Relaxed structures: R-3m RbLuS2(10-14) on P-3m1 BaMg2Sb2(10-11)

4 cells of RbLuS2(10-14) on 3 of BaMg2Sb2(10-11), with [3-2-1-1] along [2-1-1-3]; the film is strained by −1.6% and −4.9% in the plane and +1.3% along its normal. The learned potential PET-MAD placed the film on the substrate, for up to three pairs of terminations. DFT then relaxed up to 6 Å on each side of the interface, with the rest of the substrate held and the rest of the film rigid, and the same atoms of each slab alone.

The interface (18 Ba, 28 Lu, 36 Mg, 28 Rb, 56 S and 36 Sb atoms), relaxed in r2SCAN+rVV10:
202
Lattice="2.3879 9.1385 0 -14.3277 0 0 0 0 56" pbc="T T F"
Mg -11.938 4.942 7.55
Mg -7.162 4.942 7.55
Mg -2.386 4.942 7.55
Sb -9.549 6.345 7.908
Sb -4.773 6.345 7.908
Sb 0.003 6.345 7.908
Ba -11.937 8.935 8.133
Ba -7.161 8.935 8.133
Ba -2.385 8.935 8.133
Sb -11.938 2.319 8.385
Sb -7.162 2.319 8.385
Sb -2.386 2.319 8.385
Mg -9.549 3.673 9.286
Mg -4.773 3.673 9.286
Mg 0.003 3.673 9.286
Mg -9.549 6.783 10.775
Mg -4.773 6.783 10.775
Mg 0.003 6.783 10.775
Sb -11.94 8.212 11.585
Sb -7.164 8.212 11.585
Sb -2.388 8.212 11.585
Ba -11.94 1.651 11.853
Ba -7.164 1.651 11.853
Ba -2.388 1.651 11.853
Sb -9.552 4.226 12.092
Sb -4.776 4.226 12.092
Sb 0 4.226 12.092
Mg -11.94 5.632 12.924
Mg -7.164 5.632 12.924
Mg -2.388 5.632 12.924
Mg -11.94 8.68 14.47
Mg -7.164 8.68 14.47
Mg -2.388 8.68 14.47
Sb -11.94 0.948 15.302
Sb -7.164 0.948 15.302
Sb -2.388 0.948 15.302
Ba -9.552 3.523 15.541
Ba -4.776 3.523 15.541
Ba 0 3.523 15.541
Sb -11.94 6.098 15.78
Sb -7.164 6.098 15.78
Sb -2.388 6.098 15.78
Mg -9.552 7.504 16.613
Mg -4.776 7.504 16.613
Mg 0 7.504 16.613
Mg -11.94 1.413 18.158
Mg -7.164 1.413 18.158
Mg -2.388 1.413 18.158
Sb -9.552 2.82 18.99
Sb -4.776 2.82 18.99
Sb 0 2.82 18.99
Ba -11.94 5.395 19.229
Ba -7.164 5.395 19.229
Ba -2.388 5.395 19.229
Sb -9.552 7.97 19.468
Sb -4.776 7.97 19.468
Sb 0 7.97 19.468
Mg -9.552 0.237 20.301
Mg -4.776 0.237 20.301
Mg 0 0.237 20.301
Mg -9.552 3.285 21.846
Mg -4.776 3.285 21.846
Mg 0 3.285 21.846
Sb -11.94 4.692 22.678
Sb -7.164 4.692 22.678
Sb -2.388 4.692 22.678
Ba -4.772 7.252 22.89
Ba 0.006 7.262 22.92
Ba -9.561 7.25 22.963
Sb -9.522 0.691 23.163
Sb -4.812 0.697 23.164
Sb 0.006 0.695 23.195
Mg -11.912 2.092 23.921
Mg -2.421 2.091 23.938
Mg -7.163 2.156 24.055
Mg -11.825 5.214 25.498
Mg -2.472 5.244 25.452
Mg -7.183 5.161 25.573
Sb -4.766 6.64 26.343
Sb 0.015 6.527 26.36
Ba -7.177 9.043 26.512
Mg 0.014 3.76 26.569
Sb -9.568 6.512 26.577
Ba -2.332 9.12 26.576
Sb -11.854 2.512 26.735
Sb -2.448 2.535 26.744
Ba -11.868 9.094 26.797
Sb -7.145 2.59 27.005
Mg -4.713 4.074 27.517
Mg -9.572 3.914 27.672
Rb -1.296 5.34 29.64
S -10.511 9.021 29.82
S -4.426 4.389 29.961
S -7.382 6.707 30.002
Rb -4.322 7.57 29.962
Rb -12.712 3.063 30.148
Rb -9.695 0.772 30.171
Lu -9.965 6.532 30.198
S -1.394 2.143 30.312
S -9.63 3.889 30.3
Lu -6.997 4.136 30.325
Lu -3.932 1.888 30.535
S -12.593 6.179 30.531
S -1.257 8.443 30.464
S -6.575 1.534 30.594
Lu 1.35 8.763 30.611
S -9.952 6.478 32.917
S -6.989 4.193 32.963
Rb -12.272 0.47 33.14
S -3.993 1.899 33.108
Rb -3.885 5.051 33.144
S 1.367 8.744 33.15
Lu -6.625 1.586 33.223
Lu -9.595 3.905 33.221
Lu -12.574 6.134 33.194
Rb -6.897 7.324 33.178
Lu -1.278 8.407 33.244
Rb -0.92 2.768 33.336
S -9.238 1.315 33.45
S -12.18 3.565 33.463
S -0.857 5.856 33.46
S -3.864 8.137 33.474
S -6.54 1.678 35.924
S -9.525 3.962 35.924
S -12.51 6.247 35.924
S -1.167 8.532 35.924
Rb -0.507 0.236 36.186
Lu -9.164 1.377 36.184
Rb -3.493 2.521 36.186
Lu -12.149 3.661 36.184
Rb -6.477 4.805 36.186
Lu -0.806 5.946 36.184
Rb -9.462 7.09 36.186
Lu -3.791 8.23 36.184
S -11.788 1.077 36.448
S -0.445 3.362 36.448
S -3.43 5.646 36.448
S -6.415 7.931 36.448
S -9.099 1.46 38.896
S -12.084 3.744 38.896
S -0.741 6.029 38.896
S -3.726 8.314 38.896
Rb -3.066 0.018 39.158
Lu -11.723 1.159 39.156
Rb -6.051 2.303 39.158
Lu -0.38 3.443 39.156
Rb -9.036 4.587 39.158
Lu -3.365 5.728 39.156
Rb -12.021 6.872 39.158
Lu -6.35 8.012 39.156
S -0.019 0.859 39.419
S -3.004 3.144 39.419
S -5.989 5.428 39.419
S -8.974 7.713 39.419
S -11.658 1.242 41.867
S -0.315 3.526 41.867
S -3.3 5.811 41.867
S -6.285 8.096 41.867
Lu 0.046 0.941 42.127
Rb -8.61 2.085 42.129
Lu -2.939 3.225 42.127
Rb -11.595 4.369 42.129
Lu -5.924 5.51 42.127
Rb -0.252 6.654 42.129
Lu -8.909 7.794 42.127
Rb -3.237 8.938 42.129
S -2.578 0.641 42.391
S -5.563 2.926 42.391
S -8.548 5.21 42.391
S -11.533 7.495 42.391
S 0.102 1.027 44.87
S -2.883 3.311 44.87
S -5.868 5.596 44.87
S -8.853 7.881 44.87
Lu -2.498 0.737 45.102
Lu -5.483 3.022 45.102
Lu -8.468 5.306 45.102
Lu -11.453 7.591 45.102
S -5.146 0.387 45.228
Rb -11.205 1.818 45.156
S -8.13 2.672 45.228
Rb 0.138 4.102 45.156
S -11.116 4.957 45.228
Rb -2.847 6.387 45.156
S 0.227 7.241 45.228
Rb -5.832 8.671 45.156
Lu -5.171 0.363 47.811
S -2.523 0.713 47.823
Lu -8.156 2.648 47.811
S -5.508 2.998 47.823
Lu -11.141 4.932 47.811
S -8.493 5.283 47.823
Lu 0.202 7.217 47.811
S -11.477 7.567 47.823
S -7.699 0.161 48.335
S -10.684 2.446 48.335
S 0.659 4.731 48.335
S -2.326 7.015 48.335
Rb -13.79 1.547 48.467
Rb -2.447 3.831 48.467
Rb -5.432 6.116 48.467
Rb -8.417 8.4 48.467

The strained slab of R-3m RbLuS2(10-14) alone (28 Lu, 28 Rb and 56 S atoms), relaxed in r2SCAN+rVV10:
112
Lattice="2.3879 9.1385 0 -14.3277 0 0 0 0 32" pbc="T T F"
Rb -9.669 0.751 6.688
Rb -12.652 3.034 6.706
Rb -1.31 5.319 6.705
Rb -4.292 7.602 6.696
S -1.443 2.125 6.833
S -4.427 4.41 6.835
S -7.412 6.694 6.831
S -10.396 8.98 6.836
S -6.606 1.588 7.35
Lu -3.971 1.923 7.367
S -9.59 3.873 7.351
Lu -6.956 4.208 7.366
S -12.575 6.158 7.351
Lu -9.94 6.492 7.366
S -1.232 8.442 7.351
Lu 1.402 8.777 7.367
S -3.987 1.905 9.934
S -6.972 4.19 9.934
S -9.957 6.474 9.934
S 1.386 8.759 9.934
Rb -12.246 0.482 10.034
Rb -0.902 2.767 10.03
Rb -3.889 5.052 10.034
Rb -6.872 7.338 10.026
Lu -6.628 1.563 10.073
Lu -9.612 3.848 10.073
Lu -12.598 6.133 10.073
Lu -1.255 8.418 10.074
S -9.22 1.284 10.302
S -12.204 3.569 10.302
S -0.862 5.853 10.302
S -3.846 8.138 10.302
S -6.545 1.661 12.777
S -9.53 3.946 12.777
S -12.515 6.23 12.777
S -1.172 8.515 12.777
Rb -0.512 0.219 13.04
Lu -9.169 1.36 13.038
Rb -3.497 2.504 13.04
Lu -12.154 3.644 13.038
Rb -6.482 4.789 13.04
Lu -0.811 5.929 13.038
Rb -9.467 7.073 13.04
Lu -3.796 8.214 13.038
S -11.793 1.06 13.301
S -0.45 3.345 13.301
S -3.435 5.63 13.301
S -6.42 7.914 13.301
S -9.104 1.443 15.749
S -12.089 3.728 15.749
S -0.746 6.012 15.749
S -3.731 8.297 15.749
Rb -3.071 0.001 16.011
Lu -11.728 1.142 16.009
Rb -6.056 2.286 16.011
Lu -0.385 3.426 16.009
Rb -9.041 4.571 16.011
Lu -3.37 5.711 16.009
Rb -12.026 6.855 16.011
Lu -6.355 7.996 16.009
S -0.024 0.842 16.273
S -3.009 3.127 16.273
S -5.994 5.412 16.273
S -8.979 7.696 16.273
S -11.663 1.225 18.721
S -0.32 3.51 18.721
S -3.305 5.794 18.721
S -6.29 8.079 18.721
Lu 0.041 0.924 18.981
Rb -8.615 2.068 18.983
Lu -2.944 3.208 18.981
Rb -11.6 4.353 18.983
Lu -5.929 5.493 18.981
Rb -0.257 6.637 18.983
Lu -8.914 7.778 18.981
Rb -3.242 8.922 18.983
S -2.583 0.624 19.245
S -5.568 2.909 19.245
S -8.553 5.194 19.245
S -11.538 7.478 19.245
S 0.097 1.01 21.724
S -2.888 3.295 21.724
S -5.873 5.579 21.724
S -8.858 7.864 21.724
Lu -2.503 0.721 21.956
Rb -11.21 1.801 22.01
Lu -5.488 3.005 21.956
Rb 0.133 4.085 22.01
Lu -8.473 5.29 21.956
Rb -2.852 6.37 22.01
Lu -11.458 7.574 21.956
Rb -5.837 8.655 22.01
S -5.151 0.371 22.081
S -8.136 2.655 22.081
S -11.12 4.94 22.081
S 0.222 7.225 22.081
Lu -5.176 0.346 24.665
S -2.528 0.697 24.676
Lu -8.161 2.631 24.665
S -5.513 2.981 24.676
Lu -11.146 4.916 24.665
S -8.498 5.266 24.676
Lu 0.197 7.2 24.665
S -11.482 7.551 24.676
S -7.704 0.145 25.189
S -10.689 2.429 25.189
S 0.654 4.714 25.189
S -2.331 6.998 25.189
Rb -13.795 1.53 25.32
Rb -2.452 3.815 25.32
Rb -5.437 6.099 25.32
Rb -8.422 8.384 25.32
